Relaxed structures: Fm-3m Pt(100) on P-4m2 CdZnTe2(001) [zincblende (100)]

5 cells of Pt(100) on 2 of CdZnTe2(001), with [031] along [110]; the film is strained by +0.7% and +0.7% in the plane and −1.1% along its normal. The learned potential PET-MAD placed the film on the substrate, for up to three pairs of terminations. DFT then relaxed up to 6 Å on each side of the interface, with the rest of the substrate held and the rest of the film rigid, and the same atoms of each slab alone.

The interface (Cd8Pt30Te16Zn8), relaxed in r2SCAN+rVV10:
62
Lattice="4.4305 4.4305 0 -4.4305 4.4305 0 0 0 48" pbc="T T F"
Zn 2.218 2.222 6.973
Te -2.206 4.206 6.974
Te 2.222 4.668 6.978
Cd -4.42 4.427 8.756
Cd 0.008 4.429 8.759
Te 0.008 2.212 10.5
Te -0.007 6.645 10.501
Zn -2.215 2.215 11.95
Zn 2.215 2.215 11.95
Te -2.215 4.431 13.413
Te 2.215 4.431 13.413
Cd 0 0 15.141
Cd 0 4.431 15.141
Te 0 2.215 16.868
Te 0 6.646 16.868
Zn -2.215 2.215 18.331
Zn 2.215 2.215 18.331
Te -2.215 4.431 19.794
Te 2.215 4.431 19.794
Cd 0 0 21.521
Cd 0 4.431 21.521
Te 0 2.215 23.249
Te 0 6.646 23.249
Zn -2.215 2.215 24.712
Zn 2.215 2.215 24.712
Te 2.406 4.4 26.158
Te -2.287 4.457 26.175
Cd 0.065 4.726 27.673
Cd 0.245 8.562 28.262
Te -0.853 2.294 29.09
Te 2.381 2.66 29.677
Zn 0.842 6.196 29.675
Pt -0.157 8.067 31.205
Pt 0.608 1.763 31.312
Pt -1.056 5.327 31.333
Pt -2.002 2.788 31.385
Pt 1.571 4.491 31.4
Pt 2.445 2.698 33.341
Pt -0.232 3.624 33.347
Pt -2.908 4.482 33.319
Pt 3.354 5.367 33.337
Pt 0.689 6.256 33.333
Pt 0.666 1.826 35.274
Pt -1.99 2.717 35.276
Pt 1.559 4.482 35.277
Pt -1.108 5.375 35.277
Pt -0.219 8.024 35.277
Pt 2.439 2.712 37.197
Pt -0.219 3.598 37.197
Pt -2.878 4.484 37.197
Pt 3.325 5.37 37.197
Pt 0.667 6.256 37.197
Pt 0.668 1.826 39.136
Pt -1.99 2.712 39.136
Pt 1.554 4.484 39.136
Pt -1.104 5.371 39.136
Pt -0.218 8.029 39.136
Pt 2.441 2.714 41.026
Pt -0.217 3.6 41.026
Pt -2.875 4.486 41.026
Pt 3.327 5.372 41.026
Pt 0.669 6.258 41.026

The strained slab of Fm-3m Pt(100) alone (Pt30), relaxed in r2SCAN+rVV10:
30
Lattice="4.4305 4.4305 0 -4.4305 4.4305 0 0 0 23.04" pbc="T T F"
Pt 0.667 1.831 6.724
Pt -1.99 2.718 6.724
Pt 1.553 4.488 6.724
Pt -1.104 5.376 6.724
Pt -0.219 8.033 6.724
Pt 2.436 2.713 8.613
Pt -0.223 3.599 8.613
Pt -2.881 4.485 8.613
Pt 3.322 5.371 8.612
Pt 0.664 6.258 8.612
Pt 1.544 4.482 10.55
Pt 0.658 1.823 10.551
Pt -2 2.71 10.551
Pt -1.113 5.369 10.55
Pt -0.227 8.026 10.551
Pt 2.43 2.709 12.487
Pt -0.228 3.595 12.487
Pt -2.886 4.481 12.487
Pt 3.316 5.367 12.487
Pt 0.658 6.253 12.487
Pt 0.659 1.823 14.425
Pt -1.999 2.709 14.425
Pt 1.546 4.481 14.425
Pt -1.113 5.367 14.425
Pt -0.227 8.025 14.425
Pt 2.433 2.711 16.316
Pt -0.226 3.597 16.316
Pt -2.884 4.483 16.316
Pt 3.319 5.369 16.316
Pt 0.66 6.255 16.316
